Relaxed structures: amorphous SiO2/HfO2 with an oxide layer of 75% Ge and 25% Sn

Each slab has the added oxide between SiO2 below and HfO2 above. Learned potentials melted, quenched and relaxed it. DFT then relaxed only its middle, for up to 12 steps.

A slab (Ge6Hf24O112Si24Sn2), relaxed in r2SCAN:
168
Lattice="10.5 0 0 0 10.5 0 0 0 29" pbc="T T F"
O 7.008 1.477 5.179
O 7.602 4.289 5.213
O 7.91 9.407 5.265
O 3.692 1.853 5.38
O 8.846 6.849 5.438
O 3.615 4.779 5.48
O 2.352 7.379 5.555
O 5.194 10.15 5.584
O 0.074 8.82 5.788
Si 6.789 10.482 5.824
Si 7.038 2.917 5.949
O 2.514 9.981 5.882
Si 9.007 8.393 5.991
Si 3.836 0.393 6.134
Si 3.943 3.288 6.134
Si 7.943 5.652 6.085
Si 2.973 6.073 6.303
Si 1.629 8.667 6.276
O 6.534 6.389 6.397
O 5.534 3.272 6.49
O 8.116 2.613 7.115
O 1.665 5.462 7.054
O 4.109 6.675 7.309
O 2.869 3.189 7.364
O 8.678 5.124 7.449
O 6.96 10.434 7.445
O 8.649 8.45 7.589
O 3.984 0.674 7.739
O 0.127 3.354 7.668
Si 5.672 6.67 7.728
Si 1.584 4.051 7.832
O 1.655 8.47 7.902
Si 9.042 3.619 7.963
O 6.181 8.06 8.424
Si 7.398 9.168 8.365
O 5.913 5.393 8.697
Si 3.665 0.48 9.347
O 4.007 4.085 9.345
O 1.649 3.999 9.512
Si 1.713 8.565 9.492
O 2.58 1.642 9.65
O 8.907 3.633 9.568
O 2.978 9.566 9.746
Si 5.466 4.46 9.88
O 7.519 9.611 9.91
O 1.919 7.045 10.022
O 6.187 3.022 10.096
Si 2.935 3.159 10.105
O 0.322 9.045 10.223
O 4.945 0.749 10.381
Si 9.565 3.996 10.987
O 0.001 5.309 11.021
Si 5.332 2.146 11.184
O 5.481 5.172 11.298
Si 1.317 6.25 11.333
O 5.862 7.872 11.261
Si 7.157 8.782 11.293
O 10.452 2.728 11.546
O 3.84 2.82 11.488
O 8.582 7.984 11.501
Si 10.106 8.529 11.609
O 2.646 5.608 11.991
Sn 4.449 6.641 12.015
O 8.306 4.067 12.055
O 0.576 7.4 12.253
O 3.316 8.266 12.357
O 6.324 2.22 12.526
O 6.978 9.862 12.538
O 10.005 9.783 12.629
Si 10.45 2.523 13.141
Si 7.607 3.07 13.138
O 8.907 2.1 13.629
O 0.936 1.373 13.668
O 5.377 6.198 13.728
O 0.435 3.931 13.788
Ge 3.183 9.066 13.849
O 4.354 10.369 13.917
Ge 6.08 10.032 14.006
Ge 0.279 10.312 14.06
O 7.347 3.842 14.559
O 1.641 9.382 14.576
O 6.743 0.791 14.998
O 3.667 7.936 15.142
O 6.304 8.658 15.129
Ge 5.731 6.999 15.165
Si 0.816 4.423 15.272
O 2.133 5.388 15.253
O 9.695 10.363 15.414
O 10.067 5.338 15.8
Hf 8.294 0.993 16.146
Ge 2.929 6.665 16.09
O 1.017 3.09 16.19
Hf 8.174 4.671 16.17
O 7.024 6.315 16.204
O 4.602 6.129 16.413
O 8.897 2.765 16.799
O 2.026 7.16 17.509
O 6.806 0.917 17.841
O 6.712 4.337 17.898
O 9.323 0.503 18.001
Hf 0.326 2.627 17.973
O 1.252 0.743 18.076
O 4.286 0.913 18.136
O 9.164 5.04 18.06
O 4.42 8.147 18.088
O 6.874 8.112 18.123
O 4.156 4.271 18.168
Hf 5.692 6.309 18.213
O 9.958 8.23 18.22
O 1.209 4.467 18.296
Hf 5.407 2.707 18.45
Hf 0.308 6.24 18.395
Sn 5.611 9.752 18.472
Ge 0.172 9.855 18.619
O 1.723 9.435 19.539
Hf 2.835 0.846 19.563
Hf 8.138 1.016 19.62
O 1.803 2.578 19.626
Hf 2.796 4.402 19.603
Hf 8.089 4.442 19.602
Hf 3.038 7.855 19.555
Hf 8.256 7.998 19.605
O 7.093 6.223 19.742
O 6.926 2.68 19.815
O 9.508 2.734 19.82
O 4.381 6.239 19.93
O 1.771 6.289 19.881
O 7.069 9.799 19.937
O 4.271 2.645 20.103
O 9.6 6.339 20.095
O 4.257 9.716 20.096
O 9.618 9.846 20.12
O 3.167 0.99 21.716
O 8.416 0.972 21.716
O 3.167 4.484 21.709
O 8.416 4.473 21.71
O 3.166 7.992 21.713
O 8.416 7.976 21.714
O 0.446 0.983 21.912
O 5.696 0.981 21.909
O 0.446 4.48 21.912
O 5.696 4.481 21.905
O 0.444 7.985 21.913
O 5.696 7.984 21.907
Hf 4.58 2.731 22.195
Hf 9.832 2.73 22.197
Hf 4.584 6.232 22.191
Hf 9.834 6.23 22.197
Hf 4.579 9.733 22.198
Hf 9.83 9.732 22.2
Hf 1.916 0.986 23.303
Hf 7.165 0.976 23.3
Hf 1.921 4.483 23.298
Hf 7.169 4.476 23.296
Hf 1.918 7.986 23.3
Hf 7.167 7.976 23.299
O 0.771 2.735 23.728
O 3.214 2.739 23.671
O 6.02 2.729 23.723
O 8.461 2.724 23.668
O 0.776 6.235 23.723
O 3.217 6.236 23.664
O 6.023 6.229 23.72
O 8.466 6.22 23.669
O 0.769 9.738 23.729
O 3.212 9.737 23.673
O 6.019 9.729 23.726
O 8.461 9.721 23.674

A slab (Ge6Hf24O112Si24Sn2), relaxed in r2SCAN:
168
Lattice="10.5 0 0 0 10.5 0 0 0 29" pbc="T T F"
O 9.705 2.914 5.139
O 0.666 5.363 5.057
O 2.442 7.147 5.426
O 4.953 0.424 5.497
O 10.183 0.298 5.566
O 7.594 1.298 5.577
O 0.193 8.203 5.663
O 2.316 9.972 5.664
Si 9.18 1.547 5.915
Si 10.303 4.247 5.872
O 4.221 5.457 5.905
Si 0.956 6.766 5.88
O 5.508 2.968 6.033
O 4.506 8.368 6.125
Si 0.749 9.684 6.129
Si 6.073 1.426 6.179
O 6.653 5.391 6.17
Si 3.874 9.891 6.2
O 9.153 5.271 6.331
Si 3.725 6.947 6.362
Si 5.353 4.503 6.55
O 0.578 3.699 7.194
Si 7.882 5.614 7.176
O 9.308 1.839 7.514
O 0.909 6.389 7.479
O 6.154 0.969 7.745
O 7.91 7.113 7.826
O 0.769 9.697 7.762
O 3.804 10.355 7.764
O 3.369 6.848 7.959
O 5.13 4.514 8.171
Si 10.492 2.656 8.289
O 7.689 4.542 8.397
Si 4.909 0.551 8.714
O 1.204 1.643 8.667
Si 2.011 6.292 8.665
Si 0.986 0.086 9.097
Si 6.318 4.76 9.252
O 4.372 1.937 9.38
O 2.257 4.827 9.388
Si 7.737 7.195 9.441
O 9.875 3.353 9.601
O 6.406 6.287 9.806
O 1.523 7.236 9.884
O 10.157 0.058 10.037
O 5.292 10.148 9.994
O 9.059 6.484 10.058
O 7.617 8.652 10.125
O 2.211 10.115 10.056
O 6.139 3.7 10.438
Si 4.914 2.681 10.705
Si 2.389 4.41 10.976
Si 10 3.402 11.222
O 3.681 3.501 11.343
O 1.085 3.625 11.499
Si 1.599 7.052 11.503
Si 10.006 0.411 11.627
Si 5.242 10.478 11.592
Si 9.195 6.263 11.667
Si 2.275 9.922 11.681
O 5.52 1.6 11.774
O 9.546 1.961 11.816
O 2.56 5.785 11.816
Si 7.729 8.824 11.76
O 9.133 4.637 11.857
O 0.142 6.786 12.13
O 2.194 8.385 12.119
O 8.911 9.855 12.18
O 3.741 10.372 12.187
O 0.989 0.208 12.3
O 8.054 7.291 12.283
O 6.331 9.499 12.273
O 6.473 4.665 13.938
O 6.641 1.373 14.49
Sn 5.628 3.021 14.484
O 6.072 7.339 14.507
O 8.744 6.266 14.802
O 3.105 8.075 14.817
O 9.516 1.178 14.988
O 1.875 2.07 14.951
Ge 7.039 5.95 15.065
Ge 4.688 7.714 15.523
O 0.683 7.354 15.647
Ge 7.982 1.619 15.726
O 4.29 3.354 15.931
Ge 2.502 3.203 16.127
O 7.888 3.323 16.125
Ge 9.507 7.202 16.117
Sn 0.539 1.176 16.204
Ge 2.026 8.287 16.16
O 8.616 8.658 16.347
O 4.87 9.244 16.33
O 1.526 4.612 16.353
O 4.253 6.215 16.375
O 1.504 9.936 16.509
O 6.778 5.577 16.775
O 7.548 0.595 17.024
O 9.57 6.039 17.439
O 1.795 2.212 17.525
Hf 4.887 4.888 17.728
O 10.136 0.471 17.945
O 9.826 3.03 17.941
O 2.756 8.236 17.904
Hf 8.263 4.416 18.054
Hf 8.357 9.657 18.14
Hf 4.677 9.653 18.245
Hf 0.978 4.381 18.325
O 6.526 8.669 18.319
O 6.351 3.606 18.372
O 3.21 3.934 18.396
O 10.13 8.465 18.445
Hf 1.218 9.822 18.747
O 3.049 0.27 18.772
O 5.505 0.798 18.754
O 1.438 6.16 19.166
O 7.7 5.984 19.328
O 4.724 6.165 19.27
O 9.862 4.908 19.464
Hf 2.869 2.128 19.628
Hf 9.737 6.858 19.622
O 8.19 0.655 19.695
Hf 9.812 1.848 19.675
Hf 6.479 2.121 19.779
Hf 2.948 7.189 19.778
Hf 6.451 7.377 19.798
O 1.021 0.796 20.068
O 1.261 3.284 20.126
O 4.579 8.596 20.138
O 8.205 3.187 20.179
O 8.228 8.366 20.216
O 4.644 2.905 20.325
O 1.448 8.527 20.28
O 2.934 2.02 21.866
O 6.433 2.024 21.866
O 9.931 2.022 21.871
O 2.934 7.271 21.864
O 6.433 7.274 21.857
O 9.94 7.273 21.853
O 9.938 9.803 22.05
O 2.937 4.548 22.056
O 9.94 4.548 22.055
O 6.437 4.551 22.054
O 2.939 9.799 22.063
O 6.436 9.801 22.057
Hf 1.188 3.432 22.35
Hf 4.687 3.434 22.345
Hf 1.186 8.685 22.342
Hf 4.687 8.686 22.347
Hf 8.187 8.688 22.336
Hf 8.186 3.436 22.351
Hf 6.437 0.772 23.45
Hf 2.938 6.019 23.447
Hf 6.438 6.024 23.442
Hf 9.94 6.025 23.439
Hf 2.938 0.771 23.452
Hf 9.936 0.767 23.451
O 1.186 2.064 23.826
O 4.685 2.065 23.821
O 8.18 2.068 23.828
O 1.181 7.317 23.817
O 4.69 7.314 23.819
O 8.188 7.319 23.807
O 1.189 4.874 23.872
O 4.688 4.872 23.87
O 8.189 4.879 23.869
O 1.183 10.122 23.87
O 4.69 10.122 23.878
O 8.189 10.124 23.867

A slab (Ge6Hf24O112Si24Sn2), relaxed in r2SCAN:
168
Lattice="10.5 0 0 0 10.5 0 0 0 30" pbc="T T F"
O 9.567 7.525 5.515
O 6.724 8.22 5.494
O 1.742 6.793 5.971
O 4.538 7.1 6.015
Si 8.147 7.855 6.283
Si 5.357 8.448 6.432
Si 0.199 6.823 6.493
O 7.968 3.675 6.664
O 10.166 5.298 6.743
Si 3.17 6.574 6.743
O 4.016 9.436 6.774
O 5.403 3.307 6.944
O 6.979 1.038 6.956
O 3.407 5.007 6.995
O 7.877 6.436 7.128
O 8.493 9.266 7.065
Si 6.842 2.643 7.292
Si 8.683 5.002 7.349
O 6.141 8.973 7.789
Si 7.304 10.127 7.777
Si 4.506 4.257 7.91
O 0.11 7.643 7.895
O 3.148 7.397 8.148
Si 3.329 9.028 8.223
O 1.824 9.548 8.472
O 5.345 5.358 8.824
O 6.963 2.756 8.902
O 3.683 3.305 8.922
O 8.854 4.557 8.923
Si 0.592 8.653 9.059
O 7.638 0.006 9.303
O 9.391 1.949 9.549
O 4.172 9.455 9.538
O 10.077 9.801 9.543
Si 8.355 3.193 9.64
Si 9.036 0.421 10.002
Si 5.236 5.698 10.422
Si 3.483 3.263 10.508
O 0.819 7.899 10.512
O 4.449 7.077 10.609
O 1.914 3.366 10.852
Si 4.512 8.651 10.889
O 4.349 4.524 11.094
O 6.685 5.842 11.122
O 4.023 1.926 11.207
O 8.143 3.432 11.203
O 0.545 5.51 11.273
O 8.974 7.082 11.487
O 5.988 9.005 11.515
O 8.78 0.509 11.59
Si 0.099 6.999 11.671
Si 1.192 4.236 12
O 3.409 9.028 11.999
O 6.277 1.429 12.247
Si 7.776 6.278 12.224
Si 4.757 1.796 12.647
O 10.448 3.409 12.634
Si 7.727 0.944 12.745
Si 8.842 3.538 12.661
O 2.263 4.714 13.086
O 8.335 5.029 13.113
Si 6.468 8.851 13.06
O 0.373 7.211 13.284
O 7.133 7.362 13.306
O 4.085 0.594 13.475
O 8.325 2.254 13.531
O 4.62 3.11 13.547
Si 3.716 9.536 13.504
O 7.466 10.023 13.5
O 4.929 5.854 13.871
Ge 3.78 4.59 13.957
O 5.117 8.759 13.986
O 2.462 9.198 14.39
Si 0.321 6.817 14.893
O 0.115 5.183 15.192
Hf 5.993 6.813 15.354
O 3.198 4.555 15.587
O 9.51 7.409 15.689
O 8.435 0.362 15.836
O 1.563 7.375 15.763
O 7.334 5.544 15.954
O 7.008 8.4 15.959
O 5.532 1.402 16.143
Ge 2.006 9.111 16.101
O 2.71 0.318 16.315
O 0.627 2.369 16.403
Sn 1.662 4.072 16.649
O 4.498 7.145 16.563
Hf 8.675 9.04 16.615
O 0.378 9.808 16.569
Sn 9.099 5.149 16.727
Ge 4.05 1.169 17.04
Hf 7.351 1.426 16.974
O 8.15 3.337 17.322
Ge 0.527 0.936 17.362
O 3.236 2.742 17.451
O 0.321 4.963 17.776
O 2.543 8.637 17.818
Ge 3.74 7.311 18.093
O 9.47 0.944 18.235
O 2.906 5.642 18.22
O 7.008 10.373 18.183
O 4.447 0.4 18.561
O 5.697 2.685 18.589
O 8.617 8.398 18.616
O 8.476 5.627 18.66
O 1.583 0.623 18.801
O 5.551 5.215 18.779
Hf 3.987 3.852 19.008
O 5.445 8.031 18.965
Hf 7.229 3.987 19.085
Ge 7.022 8.915 19.299
O 1.975 3.683 19.578
O 0.559 7.46 19.848
Hf 1.843 9.165 19.811
O 3.228 7.457 19.923
Hf 5.521 1.16 20.028
O 7.503 2.228 20.125
Hf 1.777 5.727 20.092
Hf 9.156 6.681 20.215
Hf 9.159 1.03 20.258
Hf 5.499 6.464 20.373
Hf 1.927 1.819 20.455
O 3.956 2.377 20.477
O 0.008 2.297 20.629
O 7.266 7.57 20.571
O 0.152 10.051 20.734
O 7.005 10.166 20.661
O 7.048 5.038 20.803
O 3.758 5.108 20.753
O 10.45 5.171 20.775
O 3.219 10.228 20.768
O 1.841 0.945 22.389
O 5.352 0.946 22.387
O 8.846 0.952 22.387
O 1.849 6.194 22.382
O 5.344 6.197 22.384
O 8.845 6.199 22.381
O 1.846 3.665 22.578
O 5.345 3.667 22.574
O 8.845 3.672 22.582
O 1.844 8.917 22.579
O 5.345 8.919 22.583
O 8.844 8.922 22.578
Hf 0.097 4.784 22.864
Hf 3.595 4.783 22.865
Hf 7.094 4.786 22.864
Hf 0.094 10.037 22.87
Hf 3.594 10.031 22.869
Hf 7.095 10.037 22.871
Hf 1.845 2.198 23.972
Hf 5.346 2.2 23.969
Hf 8.845 2.199 23.973
Hf 1.844 7.445 23.968
Hf 5.344 7.446 23.97
Hf 8.844 7.449 23.966
O 0.092 0.904 24.347
O 3.597 0.902 24.339
O 7.099 0.905 24.347
O 0.097 6.153 24.336
O 3.595 6.15 24.34
O 7.094 6.154 24.339
O 0.096 3.347 24.396
O 3.596 3.344 24.395
O 7.093 3.348 24.393
O 0.093 8.594 24.395
O 3.591 8.593 24.398
O 7.095 8.595 24.396

A slab (Ge6Hf24O112Si24Sn2), relaxed in r2SCAN:
168
Lattice="10.5 0 0 0 10.5 0 0 0 29" pbc="T T F"
O 8.241 4.316 5.049
O 5.349 4.508 5.182
O 0.232 5.026 5.168
O 10.277 2.437 5.571
O 2.716 5.594 5.582
O 0.695 7.567 5.639
Si 9.689 3.949 5.755
O 0.072 10.287 5.817
Si 6.854 4.629 5.864
O 8.18 1.117 6.011
Si 1.188 6.043 5.986
O 2.595 9.152 5.998
Si 3.985 4.705 6.107
O 5.634 1.477 6.231
O 3.477 3.138 6.346
Si 0.996 9.025 6.305
Si 9.772 1.103 6.369
O 6.851 6.189 6.374
O 5.046 8.304 6.81
Si 7.044 1.832 6.926
Si 4.295 1.884 7.043
O 6.988 3.467 7.015
Si 3.743 9.258 7.147
Si 5.669 6.847 7.313
O 3.729 0.395 7.36
O 9.613 4.097 7.382
O 4.532 5.652 7.358
O 0.929 5.877 7.597
O 0.747 9.041 7.916
O 9.845 1.242 8.02
O 7.288 1.22 8.422
O 4.702 2.615 8.428
Si 10.188 5.199 8.42
O 3.22 8.6 8.54
O 8.946 6.193 8.705
O 6.398 7.083 8.738
Si 8.728 1.194 9.197
Si 1.754 8.896 9.157
Si 7.678 6.654 9.655
O 0.192 4.539 9.792
Si 4.433 2.781 9.992
O 1.288 7.565 9.988
O 9.004 2.492 10.123
O 3.436 4.071 10.141
O 1.748 10.197 10.062
O 8.861 10.363 10.101
O 3.672 1.446 10.524
O 1.118 2.204 10.5
O 7.977 7.958 10.563
Si 10.363 3.201 10.675
O 7.292 5.436 10.684
O 5.797 3.22 10.817
Si 2.14 1.018 10.924
Si 8.15 9.43 11.22
Si 6.258 4.591 11.608
Ge 1.415 7.034 11.591
O 6.776 10.207 11.646
Si 3.482 4.617 11.66
O 4.873 5.427 11.87
O 2.253 5.606 11.954
O 10.093 3.653 12.185
O 10.32 6.66 12.34
O 1.905 0.666 12.459
O 9.169 9.225 12.496
O 3.346 3.299 12.572
O 1.61 8.312 12.779
Si 5.818 0.055 12.946
O 4.451 9.718 12.858
O 6.836 4.337 13.121
O 5.467 1.64 13.294
Ge 10.336 8.358 13.437
Sn 10.274 4.996 13.559
Sn 2.74 10.027 13.832
Ge 4.014 2.446 13.963
O 6.849 10.016 14.089
O 1.398 4.417 14.391
O 0.587 9.646 14.468
Si 7.335 4.856 14.591
O 7.284 6.49 14.599
O 9.804 7.151 14.74
O 3.16 1.223 14.818
O 8.893 4.414 14.77
O 3.954 3.875 15.041
O 2.855 6.35 15.317
Si 2.609 4.733 15.387
O 3.341 8.919 15.394
Ge 8.271 7.397 15.755
O 8.85 9.281 15.795
Ge 7.044 10.025 15.765
O 6.635 4.371 15.972
Si 2.734 7.693 16.196
Ge 0.087 9.692 16.202
O 6.626 8.379 16.253
O 0.637 0.801 16.48
O 6.479 0.963 16.462
O 1.16 8.232 16.61
O 2.126 4.416 16.889
O 8.294 6.883 17.474
O 3.138 7.364 17.768
Hf 6.511 4.36 17.909
O 7.659 2.671 18.185
O 5.149 2.883 18.196
O 10.322 9.622 18.166
O 10.328 2.86 18.273
O 5.619 6.248 18.257
O 5.206 9.713 18.288
O 7.69 9.866 18.251
Hf 0.964 1.095 18.397
Hf 6.591 8.103 18.359
Hf 6.431 1.042 18.489
O 0.414 6.279 18.511
Hf 1.208 4.354 18.576
Hf 1.335 8.151 18.745
O 2.29 10.098 18.84
O 2.287 2.456 19.004
O 7.995 4.782 19.387
Hf 8.945 2.87 19.737
O 2.81 4.825 19.688
Hf 9.241 6.332 19.697
Hf 4.113 6.371 19.683
Hf 4.003 3.03 19.809
Hf 3.961 9.652 19.809
Hf 8.977 9.816 19.785
O 7.969 7.938 19.876
O 7.823 1.067 20.09
O 10.385 0.984 20.154
O 4.917 1.084 20.157
O 2.77 7.922 20.155
O 5.313 8.047 20.207
O 10.373 4.511 20.292
O 5.256 4.606 20.266
O 10.459 8.149 20.274
O 4.035 2.82 21.898
O 9.285 2.814 21.898
O 4.034 6.315 21.898
O 9.284 6.318 21.898
O 4.033 9.814 21.897
O 9.283 9.816 21.899
O 1.315 2.815 22.094
O 6.563 2.815 22.096
O 1.312 6.311 22.095
O 6.563 6.317 22.093
O 1.31 9.814 22.095
O 6.564 9.816 22.095
Hf 0.199 1.065 22.38
Hf 5.451 1.065 22.379
Hf 0.199 4.563 22.381
Hf 5.449 4.566 22.381
Hf 0.198 8.062 22.38
Hf 5.449 8.066 22.38
Hf 2.787 2.814 23.484
Hf 8.037 2.815 23.485
Hf 2.786 6.312 23.484
Hf 8.035 6.316 23.483
Hf 2.785 9.813 23.482
Hf 8.037 9.815 23.485
O 4.083 1.067 23.849
O 1.642 1.065 23.907
O 6.891 1.065 23.91
O 9.334 1.068 23.856
O 1.64 4.563 23.911
O 4.083 4.568 23.856
O 6.89 4.567 23.908
O 9.331 4.566 23.853
O 1.642 8.063 23.905
O 4.084 8.065 23.855
O 6.892 8.068 23.907
O 9.334 8.065 23.856

A slab (Ge6Hf24O112Si24Sn2), relaxed in r2SCAN:
168
Lattice="10.5 0 0 0 10.5 0 0 0 29" pbc="T T F"
O 6.974 1.133 5.1
O 1.548 0.157 5.324
O 4.211 0.313 5.28
O 9.504 0.503 5.29
O 8.792 3.213 5.29
Si 8.408 1.641 5.688
O 10.424 8.464 5.817
O 9.564 5.928 5.938
Si 5.689 0.572 5.95
Si 2.854 0.858 5.996
Si 0.152 10.073 5.983
O 3.076 2.492 6.071
Si 8.686 4.574 6.235
O 7.142 5.053 6.216
O 6.045 9.573 6.445
Si 9.586 7.378 6.715
O 4.683 4.481 6.833
O 8.088 7.968 6.814
O 5.433 1.809 6.987
Si 4.251 2.934 7.133
O 8.391 1.663 7.323
Si 5.97 5.375 7.28
O 5.741 6.997 7.359
Si 6.633 8.383 7.357
O 2.651 0.529 7.606
O 0.215 10.229 7.619
O 0.504 2.255 7.661
O 9.149 4.119 7.729
Si 9.465 2.589 8.125
Si 1.196 0.878 8.24
O 10.138 7.206 8.248
O 3.826 2.789 8.672
O 6.43 4.784 8.716
O 6.766 9.087 8.8
O 9.502 2.282 9.71
O 3.161 5.083 9.745
O 1.402 0.453 9.756
Si 9.919 6.884 9.806
Si 3.062 3.491 9.901
O 8.574 5.944 9.944
O 1.462 3.205 10.037
Si 7.093 5.278 10.135
Si 6.375 9.89 10.182
O 5.377 0.718 10.317
O 0.891 6.372 10.325
O 9.55 8.208 10.654
Si 0.148 2.668 10.81
Si 2.4 6.042 10.84
O 7.759 10.489 10.758
O 6.017 6.236 10.902
O 7.313 3.947 11.043
O 3.476 7.266 10.99
O 5.635 8.793 11.105
Si 1.56 0.231 11.347
O 3.706 2.918 11.309
Si 5.017 7.375 11.508
Ge 4.45 1.328 11.688
O 9.947 3.805 11.713
O 3.103 0.247 11.781
O 0.579 1.466 11.809
O 1.079 9.306 11.891
Si 10.123 8.627 12.114
Si 8.401 3.586 12.191
O 2.35 5.217 12.219
Si 8.048 0.355 12.318
O 8.255 1.991 12.522
O 9.219 9.813 12.733
O 10.253 7.244 12.938
O 4.95 7.287 13.145
O 6.775 10.406 13.182
O 4.898 1.823 13.322
O 8.248 4.789 13.301
Hf 2.477 3.73 13.564
O 2.097 1.832 13.933
O 0.87 4.46 14.382
Sn 0.313 6.301 14.563
Sn 5.881 0.781 14.72
Si 7.758 5.41 14.708
Ge 5.556 7.823 14.676
O 10.094 0.755 14.837
O 7.165 6.991 14.782
O 3.709 4.424 14.925
Ge 1.312 0.937 15.191
O 6.769 4.235 15.196
O 5.274 9.437 15.248
O 7.587 1.536 15.424
O 1.954 9.822 15.485
O 10.404 7.935 15.596
O 9.041 5.775 15.66
O 2.055 6.725 15.664
Si 8.843 0.571 15.849
O 8.235 9.55 15.922
Ge 3.437 5.713 16.019
O 4.83 6.846 15.977
O 5.259 2.078 16.449
O 1.644 1.837 16.612
Ge 6.454 3.421 16.692
Hf 8.624 7.808 16.665
Hf 1.506 8.532 16.857
O 9.389 0.961 17.289
O 6.173 4.884 17.693
O 3.53 5.492 17.728
O 3.351 8.109 17.94
O 6.894 7.838 17.984
O 10.076 8.236 17.961
O 7.258 2.724 18.128
O 3.213 3.007 18.298
Hf 5.05 6.835 18.304
O 1.496 9.976 18.275
O 10.2 3.069 18.369
Hf 1.419 1.695 18.544
Hf 4.731 1.698 18.596
Ge 8.88 1.735 18.834
O 5.196 10.264 18.796
O 7.819 0.348 19.277
O 3.106 0.855 19.489
O 8.508 5.386 19.499
O 1.417 5.519 19.473
O 10.331 0.825 19.621
Hf 3.088 4.476 19.644
Hf 6.841 9.245 19.64
Hf 3.284 9.363 19.57
Hf 6.871 4.3 19.661
Hf 10.349 9.325 19.703
Hf 10.275 4.47 19.781
O 5.02 5.487 19.829
O 5.255 2.818 20.121
O 5.014 8.12 20.076
O 8.49 2.89 20.238
O 1.543 3.054 20.232
O 1.557 8.394 20.246
O 8.6 8.36 20.221
O 3.298 4.168 21.837
O 6.809 4.166 21.84
O 10.306 4.168 21.84
O 3.301 9.416 21.832
O 6.809 9.416 21.834
O 10.304 9.416 21.833
O 3.3 1.639 22.032
O 6.806 1.638 22.029
O 10.302 1.64 22.034
O 3.304 6.888 22.032
O 6.802 6.886 22.028
O 10.301 6.887 22.032
Hf 1.551 2.755 22.323
Hf 5.053 2.753 22.316
Hf 8.554 2.757 22.321
Hf 1.551 8.002 22.314
Hf 5.054 8.003 22.317
Hf 8.553 8.004 22.315
Hf 3.301 0.164 23.419
Hf 6.804 0.167 23.419
Hf 10.302 0.164 23.42
Hf 3.301 5.416 23.424
Hf 6.802 5.419 23.423
Hf 10.302 5.417 23.425
O 1.551 1.31 23.849
O 5.053 1.312 23.841
O 8.552 1.314 23.848
O 1.554 4.12 23.799
O 5.049 4.121 23.787
O 8.557 4.122 23.798
O 1.551 6.564 23.846
O 5.054 6.564 23.849
O 8.548 6.565 23.846
O 1.555 9.367 23.789
O 5.053 9.371 23.787
O 8.556 9.37 23.79
